Relaxed structures: P-1 In4Sn3O12(001) on R-3m NaHoS2(0001)

3 cells of In4Sn3O12(001) on 8 of NaHoS2(0001), with [110] along [11-20]; the film is strained by −2.1% and −4.5% in the plane and +4.2% along its normal. The learned potential PET-MAD placed the film on the substrate, for up to three pairs of terminations. DFT then relaxed up to 6 Å on each side of the interface, with the rest of the substrate held and the rest of the film rigid, and the same atoms of each slab alone.

The strained slab of P-1 In4Sn3O12(001) alone (48 In, 144 O and 36 Sn atoms), relaxed in r2SCAN+rVV10:
228
Lattice="3.9324 -6.8112 0 13.7636 3.4056 0 0 0 38.4" pbc="T T F"
O 8.102 -4.7 7.022
O 2.203 -3.565 7.022
O 10.068 0.976 7.022
O 11.927 -3.761 7.164
O 6.028 -2.626 7.164
O 13.893 1.915 7.165
In 9.93 -4.123 7.374
In 4.032 -2.988 7.374
In 11.896 1.552 7.374
O 15.998 -3.027 7.919
O 10.099 -1.891 7.919
O 4.2 -0.756 7.919
Sn 4.207 -6.634 8.232
Sn 12.072 -2.093 8.232
Sn 6.173 -0.958 8.232
O 4.992 -4.849 8.384
O 12.856 -0.308 8.384
O 6.958 0.827 8.384
In 7.042 -4.139 8.666
In 14.907 0.402 8.666
In 9.008 1.537 8.666
O 13.368 -3.204 9.281
O 7.47 -2.069 9.281
O 1.571 -0.934 9.281
O 9.411 -3.908 9.523
O 3.512 -2.773 9.523
O 11.377 1.768 9.523
Sn 15.27 -3.075 9.841
Sn 9.371 -1.94 9.841
Sn 3.472 -0.804 9.841
O 7.46 -5.653 10.228
O 15.325 -1.112 10.228
O 9.426 0.023 10.228
O 17.288 -2.98 10.291
O 11.389 -1.844 10.29
O 5.491 -0.709 10.29
In 4.072 -4.362 10.663
In 11.937 0.179 10.663
In 6.038 1.314 10.663
O 6.059 -3.701 10.906
O 13.924 0.84 10.906
O 8.025 1.975 10.906
O 14.586 -3.065 11.829
In 12.395 -3.026 11.775
In 6.496 -1.891 11.775
O 8.688 -1.93 11.829
In 0.598 -0.755 11.775
O 2.789 -0.794 11.829
Sn 6.916 -5.174 12.213
Sn 14.781 -0.633 12.213
Sn 8.882 0.502 12.213
O 4.971 -5.563 12.418
O 8.935 -4.793 12.389
O 3.036 -3.658 12.389
O 12.836 -1.022 12.418
O 6.937 0.113 12.418
O 10.901 0.883 12.389
O 12.912 -4.518 13.449
O 7.014 -3.382 13.449
O 10.97 -2.648 13.383
O 5.071 -1.513 13.383
O 14.879 1.158 13.449
O 12.936 3.028 13.383
Sn 9.038 -3.027 13.578
Sn 3.139 -1.892 13.578
Sn 11.004 2.649 13.578
In 3.579 -5.209 14.035
O 15.173 -1.661 14.029
In 11.444 -0.668 14.035
O 9.274 -0.526 14.029
In 5.545 0.467 14.035
O 3.376 0.609 14.029
O 9.935 -4.531 14.892
O 4.036 -3.395 14.892
O 11.901 1.145 14.892
In 11.941 -3.782 15.213
In 6.042 -2.647 15.213
In 13.907 1.894 15.213
O 4.655 -6.31 15.445
O 12.52 -1.769 15.445
O 6.622 -0.634 15.445
O 14.434 -3.657 15.565
O 8.535 -2.522 15.565
O 2.636 -1.387 15.565
Sn 14.438 -1.693 16.023
Sn 8.539 -0.557 16.023
Sn 2.64 0.578 16.023
O 6.706 -4.259 16.417
O 14.571 0.282 16.417
O 8.672 1.417 16.417
O 16.353 -1.695 16.735
O 10.454 -0.56 16.735
O 4.555 0.576 16.735
In 9.02 -4.166 16.863
In 3.122 -3.031 16.863
In 10.987 1.51 16.863
O 11.005 -3.394 17.203
O 5.106 -2.259 17.203
O 12.971 2.282 17.203
O 5.744 -6.316 17.948
O 13.609 -1.775 17.948
O 7.71 -0.64 17.948
Sn 3.669 -6.206 18.092
Sn 11.534 -1.665 18.092
Sn 5.635 -0.53 18.092
In 6.124 -3.856 18.52
In 13.989 0.685 18.52
In 8.091 1.82 18.52
O 8.206 -3.575 18.723
O 2.307 -2.439 18.723
O 10.172 2.101 18.723
O 4.151 -4.298 18.776
O 12.016 0.243 18.776
O 6.118 1.378 18.776
O 16.089 -2.359 19.616
O 10.19 -1.224 19.616
O 4.292 -0.089 19.616
O 12.033 -3.085 19.672
O 6.135 -1.95 19.672
O 14 2.591 19.672
In 14.117 -2.802 19.873
In 8.218 -1.667 19.873
In 2.319 -0.532 19.873
Sn 8.707 -4.994 20.302
Sn 2.808 -3.858 20.302
Sn 10.673 0.682 20.302
O 6.631 -4.883 20.447
O 14.496 -0.342 20.447
O 8.598 0.793 20.447
O 9.234 -3.263 21.189
O 3.335 -2.128 21.189
O 11.2 2.413 21.189
In 11.221 -2.495 21.53
In 5.322 -1.36 21.53
In 13.187 3.181 21.53
O 3.886 -4.966 21.659
O 11.751 -0.426 21.659
O 5.852 0.71 21.659
O 13.53 -2.4 21.976
O 7.632 -1.265 21.976
O 1.733 -0.129 21.976
Sn 5.801 -4.966 22.371
Sn 13.666 -0.425 22.371
Sn 7.768 0.71 22.371
O 11.702 -4.138 22.832
O 5.803 -3.003 22.832
O 13.668 1.538 22.832
O 7.718 -4.885 22.949
O 15.583 -0.344 22.949
O 9.685 0.791 22.949
In 14.201 -4.008 23.181
In 8.303 -2.873 23.181
In 2.404 -1.738 23.181
O 16.204 -3.256 23.502
O 10.305 -2.12 23.502
O 4.407 -0.985 23.502
O 5.067 -4.997 24.363
In 2.899 -4.85 24.357
O 12.932 -0.456 24.363
In 10.764 -0.309 24.357
O 7.033 0.679 24.363
In 4.865 0.826 24.357
Sn 11.204 -3.622 24.815
Sn 5.305 -2.487 24.815
Sn 13.17 2.054 24.815
O 13.228 -3.273 24.945
O 7.33 -2.138 24.945
O 1.431 -1.003 24.945
O 9.273 -4.005 25.011
O 3.374 -2.87 25.011
O 11.239 1.671 25.011
O 7.406 -5.653 25.964
O 17.213 -2.981 26.03
O 11.315 -1.846 26.03
O 15.271 -1.112 25.964
O 5.416 -0.711 26.03
O 9.372 0.023 25.964
Sn 5.461 -6.022 26.183
Sn 13.326 -1.481 26.183
Sn 7.428 -0.346 26.183
O 11.562 -4.73 26.57
O 5.663 -3.595 26.57
In 7.85 -3.639 26.609
In 1.951 -2.503 26.609
O 13.528 0.946 26.57
In 9.816 2.037 26.609
O 14.182 -2.964 27.49
O 8.283 -1.829 27.49
O 2.385 -0.694 27.49
In 16.162 -2.291 27.738
In 10.263 -1.156 27.738
In 4.365 -0.021 27.738
O 8.848 -4.812 28.109
O 2.949 -3.677 28.109
O 10.814 0.864 28.109
O 4.931 -5.541 28.185
O 12.795 -1 28.185
O 6.897 0.135 28.185
Sn 10.87 -4.712 28.553
Sn 4.972 -3.576 28.553
Sn 12.837 0.964 28.553
O 10.841 -2.742 28.882
O 4.943 -1.606 28.882
O 12.808 2.934 28.882
O 12.769 -4.58 29.135
O 6.87 -3.445 29.135
O 14.735 1.096 29.135
In 13.196 -2.515 29.73
In 7.297 -1.38 29.73
In 1.398 -0.245 29.73
O 15.247 -1.814 30.007
O 9.348 -0.678 30.007
O 3.449 0.457 30.007
Sn 8.161 -4.564 30.178
Sn 2.263 -3.428 30.178
Sn 10.127 1.113 30.178
O 10.14 -4.759 30.485
O 4.241 -3.624 30.485
O 12.106 0.917 30.485
In 16.204 -3.662 31.023
In 10.306 -2.527 31.023
In 4.407 -1.392 31.023
O 14.209 -4.024 31.247
O 8.31 -2.889 31.247
O 2.412 -1.754 31.247
O 4.271 -6.489 31.385
O 12.136 -1.948 31.385
O 6.238 -0.813 31.385

The interface (24 Ho, 48 In, 24 Na, 144 O, 48 S and 36 Sn atoms), relaxed in r2SCAN+rVV10:
324
Lattice="3.9324 -6.8112 0 13.7636 3.4056 0 0 0 60.48" pbc="T T F"
Na 5.87 -3.422 7.592
Na 13.735 -3.422 7.592
Na 3.904 -0.016 7.592
Na 11.769 -0.016 7.592
S 7.854 -4.547 8.949
S 5.888 -1.142 8.949
S 13.752 -1.142 8.949
S 11.786 2.264 8.949
S 3.937 -4.536 9.006
S 11.802 -4.536 9.006
S 1.971 -1.13 9.006
S 9.836 -1.13 9.006
Ho 5.877 -5.688 10.534
Ho 3.911 -2.283 10.534
Ho 7.882 -2.263 10.475
Ho 11.775 -2.283 10.534
Ho 15.746 -2.263 10.475
Ho 5.915 1.143 10.475
Ho 9.809 1.123 10.534
Ho 13.78 1.143 10.475
S 5.918 -3.392 12.023
S 9.81 -3.417 12.027
S 13.783 -3.392 12.023
S 3.952 0.013 12.023
S 7.844 -0.011 12.027
S 11.817 0.013 12.023
S 15.709 -0.011 12.027
S 13.742 3.394 12.027
Na 3.932 -4.541 13.804
Na 7.865 -4.541 13.804
Na 11.797 -4.541 13.804
Na 1.966 -1.135 13.804
Na 5.899 -1.135 13.804
Na 9.831 -1.135 13.804
Na 13.764 -1.135 13.804
Na 11.797 2.27 13.804
S 5.899 -5.676 15.574
S 3.933 -2.27 15.574
S 7.865 -2.27 15.574
S 11.797 -2.27 15.574
S 15.73 -2.27 15.574
S 5.899 1.135 15.574
S 9.831 1.135 15.574
S 13.764 1.135 15.574
Ho 1.966 -3.406 17.079
Ho 5.899 -3.406 17.079
Ho 9.831 -3.406 17.079
Ho 13.764 -3.406 17.079
Ho 0 0 17.079
Ho 3.932 0 17.079
Ho 7.865 0 17.079
Ho 11.797 0 17.079
S 3.932 -4.541 18.585
S 7.865 -4.541 18.585
S 11.797 -4.541 18.585
S 1.966 -1.135 18.585
S 5.899 -1.135 18.585
S 9.831 -1.135 18.585
S 13.764 -1.135 18.585
S 11.797 2.27 18.585
Na 5.899 -5.676 20.355
Na 3.932 -2.27 20.355
Na 7.865 -2.27 20.355
Na 11.797 -2.27 20.355
Na 15.73 -2.27 20.355
Na 5.899 1.135 20.355
Na 9.831 1.135 20.355
Na 13.764 1.135 20.355
S 3.938 -6.78 22.106
S 9.816 -3.447 22.096
S 13.72 -3.424 22.073
S 11.784 -0.035 22.077
S 2.004 -3.422 22.15
S 3.978 -0.054 22.239
S 7.763 -0.039 22.201
S 5.809 -3.338 22.265
Ho 11.798 -4.574 23.643
Ho 7.824 -4.511 23.558
Ho 9.807 -1.156 23.598
Ho 13.771 -1.171 23.602
Ho 1.889 -1.143 23.598
Ho 11.761 2.267 23.58
Ho 3.866 -4.61 23.762
Ho 5.914 -1.121 23.892
S 9.841 1.13 25.049
S 13.706 1.127 25.017
S 5.864 -5.755 25.091
S 11.787 -2.364 25.082
S 7.921 -2.276 25.116
S 15.652 -2.336 25.141
S 3.834 -2.295 25.433
S 5.863 1.306 25.364
Na 11.689 -0.228 26.357
Na 7.495 -4.385 26.608
Na 13.606 -3.32 27.029
Na 1.477 -0.892 27.114
In 4.114 -3.121 27.786
O 8.277 1.873 27.859
In 10.202 -4.572 27.996
O 6 -3.802 27.986
O 13.939 0.801 27.967
O 10.545 0.009 28.34
O 8.348 -5.461 28.408
O 2.569 -4.359 28.428
In 12.099 1.379 28.573
O 13.333 -2.034 29.121
O 7.536 -1.153 29.219
O 1.467 0.14 29.224
Sn 8.697 0.505 29.227
O 3.907 -1.705 29.323
Sn 14.6 -0.468 29.345
Sn 6.586 -5.002 29.431
O 15.62 -3.714 29.425
O 10.129 -3.1 29.648
In 5.431 -0.388 29.68
In 3.457 -5.829 29.807
In 11.406 -1.438 29.796
O 6.705 1.175 29.975
O 4.73 -4.32 30.326
O 12.499 0.292 30.337
O 8.985 1.959 30.745
In 8.437 -2.22 30.893
O 15.448 -1.595 30.904
In 2.5 -1.053 30.874
O 9.692 -0.556 30.851
O 3.718 0.616 30.862
O 14.841 0.92 30.926
O 7.033 -3.669 31.003
In 14.156 -3.242 30.982
Sn 11.023 -4.289 31.412
O 11.975 -2.457 31.646
O 5.836 -1.213 31.66
O 13.692 3.36 31.699
Sn 5.198 -3.111 31.808
Sn 13.059 1.462 31.863
O 9.315 -3.827 32.32
O 3.345 -2.671 32.352
O 11.18 1.894 32.355
In 7.638 -5.198 32.703
In 15.48 -0.647 32.74
In 9.562 0.483 32.684
O 7.504 1.076 32.823
O 13.422 -0.08 33.048
O 5.59 -4.602 33.072
O 8.278 -1.494 33.1
O 2.368 -0.369 33.109
O 14.209 -2.597 33.164
Sn 6.554 -0.571 33.537
Sn 4.593 -6.261 33.576
Sn 12.444 -1.763 33.59
O 16.639 -1.883 34.008
O 10.74 -0.747 34.008
O 4.841 0.388 34.008
O 11.412 -3.347 34.125
O 5.514 -2.212 34.125
O 13.379 2.329 34.125
In 15.277 -3.982 34.357
In 9.378 -2.847 34.357
In 3.479 -1.712 34.357
O 7.725 -4.205 34.678
O 1.826 -3.07 34.678
O 9.691 1.471 34.678
O 4.97 -5.647 35.539
In 11.825 -4.831 35.533
In 5.927 -3.696 35.533
O 12.835 -1.106 35.539
O 6.936 0.029 35.539
In 13.792 0.845 35.533
Sn 2.677 -4.599 35.991
Sn 10.542 -0.058 35.991
Sn 4.643 1.077 35.991
O 15.127 -2.772 36.121
O 9.228 -1.637 36.121
O 3.329 -0.501 36.121
O 9.873 -4.253 36.187
O 3.974 -3.118 36.187
O 11.839 1.423 36.187
O 12.233 -3.46 37.14
O 6.335 -2.325 37.14
O 14.2 2.216 37.14
O 6.982 -4.942 37.206
O 14.847 -0.401 37.206
O 8.949 0.734 37.206
Sn 13.528 -1.977 37.335
Sn 7.629 -0.841 37.335
Sn 1.73 0.294 37.335
O 3.378 -5.471 37.786
In 10.281 -2.881 37.793
In 4.383 -1.745 37.793
O 11.243 -0.931 37.786
O 5.345 0.205 37.786
In 12.248 2.795 37.793
O 14.381 -3.505 38.649
O 8.482 -2.369 38.649
O 2.584 -1.234 38.649
In 6.831 -3.733 38.97
In 14.696 0.808 38.97
In 8.797 1.943 38.97
O 10.697 -4.363 39.202
O 4.798 -3.228 39.202
O 12.663 1.313 39.202
O 5.477 -5.829 39.322
O 13.341 -1.288 39.322
O 7.443 -0.153 39.322
Sn 3.773 -4.85 39.78
Sn 11.638 -0.31 39.78
Sn 5.739 0.826 39.78
O 7.895 -5.113 40.174
O 15.76 -0.572 40.174
O 9.862 0.563 40.174
O 16.581 -3.104 40.492
O 10.682 -1.969 40.492
O 4.784 -0.834 40.492
In 14.523 -2.531 40.621
In 8.624 -1.395 40.621
In 2.725 -0.26 40.621
O 12.861 -3.863 40.961
O 6.963 -2.728 40.961
O 1.064 -1.593 40.961
O 4.259 -4.174 41.705
O 12.124 0.367 41.705
O 6.225 1.502 41.705
Sn 11.1 -3.457 41.85
Sn 5.201 -2.322 41.85
Sn 13.066 2.219 41.85
In 7.837 -4.408 42.277
In 1.938 -3.273 42.277
In 9.803 1.268 42.277
O 6.553 -6.07 42.48
O 9.206 -2.921 42.533
O 3.308 -1.785 42.533
O 14.418 -1.529 42.48
O 8.519 -0.394 42.48
O 11.173 2.755 42.533
O 12.08 -4.599 43.429
O 6.181 -3.464 43.429
O 17.288 -3.208 43.373
O 11.39 -2.073 43.373
O 5.491 -0.937 43.373
O 14.046 1.076 43.429
In 4.894 -5.127 43.631
In 12.759 -0.586 43.631
In 6.861 0.549 43.631
Sn 15.396 -2.673 44.059
Sn 9.497 -1.538 44.059
Sn 3.599 -0.402 44.059
O 8.473 -5.361 44.204
O 2.574 -4.226 44.204
O 10.439 0.315 44.204
O 13.634 -2.264 44.947
O 7.735 -1.129 44.947
O 1.837 0.006 44.947
In 11.975 -3.601 45.287
In 6.077 -2.465 45.287
In 13.941 2.075 45.287
O 9.918 -3.025 45.416
O 4.019 -1.89 45.416
O 11.884 2.651 45.416
O 4.839 -4.418 45.733
O 12.704 0.123 45.733
O 6.805 1.258 45.733
Sn 8.96 -4.684 46.128
Sn 3.062 -3.548 46.128
Sn 10.926 0.992 46.128
O 7.259 -3.704 46.589
O 15.124 0.837 46.589
O 9.225 1.972 46.589
O 15.796 -1.763 46.706
O 9.897 -0.627 46.706
O 3.999 0.508 46.706
In 5.897 -5.803 46.938
In 13.762 -1.263 46.938
In 7.863 -0.127 46.938
O 12.12 -2.614 47.254
O 6.221 -1.479 47.254
O 0.322 -0.343 47.254
O 9.364 -4.026 48.134
In 16.225 -3.224 48.143
O 3.466 -2.891 48.134
In 10.327 -2.089 48.143
In 4.428 -0.954 48.143
O 11.331 1.65 48.134
Sn 12.97 -4.13 48.531
Sn 7.072 -2.994 48.531
Sn 1.173 -1.859 48.531
O 5.764 -4.565 48.687
O 13.629 -0.024 48.687
O 7.73 1.111 48.687
O 14.26 -2.657 48.816
O 8.361 -1.521 48.816
O 2.463 -0.386 48.816
O 16.61 -1.801 49.688
O 10.711 -0.666 49.688
O 4.812 0.469 49.688
O 11.409 -3.331 49.781
O 5.51 -2.196 49.781
O 13.375 2.345 49.781
Sn 10.099 -4.922 49.978
Sn 4.201 -3.787 49.978
Sn 12.065 0.754 49.978
O 7.747 -3.812 50.344
O 1.849 -2.677 50.344
O 9.714 1.864 50.344
In 6.813 -5.757 50.362
In 14.678 -1.216 50.362
In 8.78 -0.081 50.362
O 5.008 -5.276 51.219
O 12.873 -0.735 51.219
O 6.974 0.4 51.219
In 17.275 -3.313 51.589
In 11.377 -2.178 51.589
In 5.478 -1.043 51.589
O 9.864 -4.005 51.899
O 3.965 -2.869 51.899
O 11.83 1.671 51.899
O 15.38 -2.436 51.997
O 9.481 -1.3 51.997
O 3.583 -0.165 51.997
Sn 14.163 -4.027 52.075
Sn 8.264 -2.892 52.075
Sn 2.365 -1.757 52.075
O 12.558 -3.363 52.851
O 6.659 -2.228 52.851
O 0.76 -1.093 52.851

The strained slab of P-1 In4Sn3O12(001) alone (48 In, 144 O and 36 Sn atoms), relaxed in r2SCAN+rVV10:
228
Lattice="3.9324 -6.8112 0 13.7636 3.4056 0 0 0 38.4" pbc="T T F"
O 6.004 -3.975 6.676
O 13.86 0.573 6.675
O 7.974 1.675 6.66
O 8.408 -5.662 7.228
In 10.09 -4.509 7.228
In 4.175 -3.36 7.218
O 16.267 -1.135 7.232
O 10.377 -0.022 7.238
In 12.035 1.188 7.235
Sn 6.666 -5.122 8.159
O 13.298 -2.182 8.164
O 7.419 -1.099 8.16
Sn 14.524 -0.576 8.155
O 1.493 0.098 8.182
Sn 8.625 0.529 8.155
O 3.928 -1.748 8.408
O 11.828 2.77 8.478
O 9.93 -2.987 8.574
In 17.218 -2.603 8.694
In 11.333 -1.477 8.698
In 5.43 -0.379 8.665
O 4.615 -4.34 9.104
O 12.492 0.183 9.104
O 6.617 1.249 9.08
O 6.96 -3.726 9.733
O 14.819 0.838 9.72
O 8.921 1.967 9.691
In 14.191 -3.312 9.832
In 8.304 -2.194 9.848
O 15.496 -1.672 9.764
In 2.407 -1.048 9.823
O 9.605 -0.552 9.767
O 3.722 0.583 9.759
Sn 11.021 -4.292 10.542
Sn 5.142 -3.171 10.619
O 11.824 -2.434 10.598
O 5.897 -1.304 10.587
Sn 13 1.386 10.6
O 13.754 3.257 10.6
O 9.22 -3.853 11.26
O 3.318 -2.71 11.254
O 11.176 1.831 11.255
In 7.597 -5.248 11.599
In 15.455 -0.699 11.604
In 9.554 0.44 11.602
O 7.498 1.03 11.842
O 5.545 -4.657 11.885
O 13.4 -0.109 11.872
O 14.17 -2.653 12.036
O 8.26 -1.524 12.032
O 2.365 -0.391 12.028
Sn 4.562 -6.319 12.487
Sn 12.428 -1.78 12.487
Sn 6.527 -0.633 12.478
O 16.613 -1.926 12.916
O 10.715 -0.791 12.916
O 4.816 0.344 12.916
O 11.387 -3.391 13.033
O 5.488 -2.255 13.033
O 13.353 2.285 13.033
In 9.353 -2.89 13.265
In 3.454 -1.755 13.265
In 11.319 2.786 13.265
O 7.7 -4.248 13.586
O 1.801 -3.113 13.586
O 9.666 1.427 13.586
O 4.945 -5.691 14.447
In 5.902 -3.74 14.441
O 12.81 -1.15 14.447
O 6.911 -0.015 14.447
In 13.766 0.801 14.441
In 7.868 1.937 14.441
Sn 16.416 -1.237 14.899
Sn 10.517 -0.102 14.899
Sn 4.618 1.033 14.899
O 15.101 -2.815 15.029
O 9.203 -1.68 15.029
O 3.304 -0.545 15.029
O 9.848 -4.297 15.095
O 3.949 -3.161 15.095
O 11.814 1.379 15.095
O 12.208 -3.504 16.048
O 6.309 -2.369 16.048
O 14.174 2.172 16.048
O 6.957 -4.985 16.114
O 14.822 -0.445 16.114
O 8.923 0.691 16.114
Sn 13.502 -2.02 16.243
Sn 7.604 -0.885 16.243
Sn 1.705 0.25 16.243
O 3.353 -5.515 16.694
In 10.256 -2.924 16.701
In 4.358 -1.789 16.701
O 11.218 -0.974 16.694
O 5.319 0.161 16.694
In 12.223 2.752 16.701
O 14.356 -3.548 17.557
O 8.457 -2.413 17.557
O 2.559 -1.278 17.557
In 6.806 -3.776 17.878
In 14.671 0.765 17.878
In 8.772 1.9 17.878
O 10.672 -4.407 18.11
O 4.773 -3.272 18.11
O 12.638 1.269 18.11
O 5.451 -5.873 18.23
O 13.316 -1.332 18.23
O 7.418 -0.197 18.23
Sn 3.748 -4.894 18.688
Sn 11.613 -0.353 18.688
Sn 5.714 0.782 18.688
O 7.87 -5.157 19.082
O 15.735 -0.616 19.082
O 9.836 0.519 19.082
O 16.556 -3.148 19.4
O 10.657 -2.013 19.4
O 4.759 -0.877 19.4
In 14.497 -2.574 19.529
In 8.599 -1.439 19.529
In 2.7 -0.304 19.529
O 12.836 -3.907 19.869
O 6.937 -2.772 19.869
O 1.039 -1.636 19.869
O 4.234 -4.217 20.613
O 12.099 0.323 20.613
O 6.2 1.459 20.613
Sn 11.075 -3.5 20.758
Sn 5.176 -2.365 20.758
Sn 13.041 2.176 20.758
In 7.812 -4.452 21.185
In 15.677 0.089 21.185
In 9.778 1.224 21.185
O 6.528 -6.113 21.388
O 9.181 -2.964 21.441
O 3.283 -1.829 21.441
O 14.392 -1.573 21.388
O 8.494 -0.438 21.388
O 11.147 2.712 21.441
O 12.055 -4.643 22.337
O 6.156 -3.508 22.337
O 17.263 -3.251 22.281
O 11.364 -2.116 22.281
O 5.466 -0.981 22.281
O 14.021 1.033 22.337
In 4.869 -5.17 22.538
In 12.734 -0.63 22.538
In 6.835 0.506 22.538
Sn 15.371 -2.716 22.967
Sn 9.472 -1.581 22.967
Sn 3.574 -0.446 22.967
O 8.448 -5.405 23.112
O 2.549 -4.269 23.112
O 10.414 0.271 23.112
O 13.609 -2.308 23.854
O 7.71 -1.173 23.854
O 1.811 -0.037 23.854
In 11.95 -3.644 24.195
In 6.051 -2.509 24.195
In 13.916 2.032 24.195
O 9.893 -3.068 24.324
O 3.994 -1.933 24.324
O 11.859 2.608 24.324
O 4.814 -4.462 24.641
O 12.679 0.079 24.641
O 6.78 1.214 24.641
Sn 8.935 -4.727 25.036
Sn 3.036 -3.592 25.036
Sn 10.901 0.949 25.036
O 7.234 -3.747 25.497
O 15.098 0.794 25.497
O 9.2 1.929 25.497
O 15.771 -1.806 25.614
O 9.872 -0.671 25.614
O 3.973 0.464 25.614
In 5.872 -5.847 25.846
In 13.736 -1.306 25.846
In 7.838 -0.171 25.846
O 12.095 -2.657 26.162
O 6.196 -1.522 26.162
O 0.297 -0.387 26.162
O 9.339 -4.07 27.042
O 3.44 -2.935 27.042
O 11.305 1.606 27.042
In 16.2 -3.268 27.05
In 10.302 -2.133 27.05
In 4.403 -0.997 27.05
Sn 12.945 -4.173 27.439
Sn 7.046 -3.038 27.439
Sn 1.148 -1.903 27.439
O 5.739 -4.609 27.595
O 13.604 -0.068 27.595
O 7.705 1.067 27.595
O 14.235 -2.7 27.724
O 8.336 -1.565 27.724
O 2.438 -0.43 27.724
O 16.585 -1.845 28.596
O 10.686 -0.71 28.596
O 4.787 0.426 28.596
O 11.383 -3.374 28.689
O 5.485 -2.239 28.689
O 13.35 2.301 28.689
Sn 10.074 -4.966 28.886
Sn 4.175 -3.83 28.886
Sn 12.04 0.71 28.886
In 6.788 -5.8 29.27
O 7.722 -3.856 29.252
O 1.823 -2.72 29.252
In 14.653 -1.26 29.27
In 8.755 -0.124 29.27
O 9.688 1.82 29.252
O 4.982 -5.32 30.127
O 12.847 -0.779 30.127
O 6.949 0.356 30.127
In 17.25 -3.357 30.497
In 11.351 -2.222 30.497
In 5.453 -1.086 30.497
O 9.838 -4.048 30.807
O 3.94 -2.913 30.807
O 11.805 1.628 30.807
O 15.355 -2.479 30.905
O 9.456 -1.344 30.905
O 3.557 -0.209 30.905
Sn 14.137 -4.071 30.983
Sn 8.239 -2.936 30.983
Sn 2.34 -1.8 30.983
O 12.533 -3.407 31.759
O 6.634 -2.271 31.759
O 0.735 -1.136 31.759
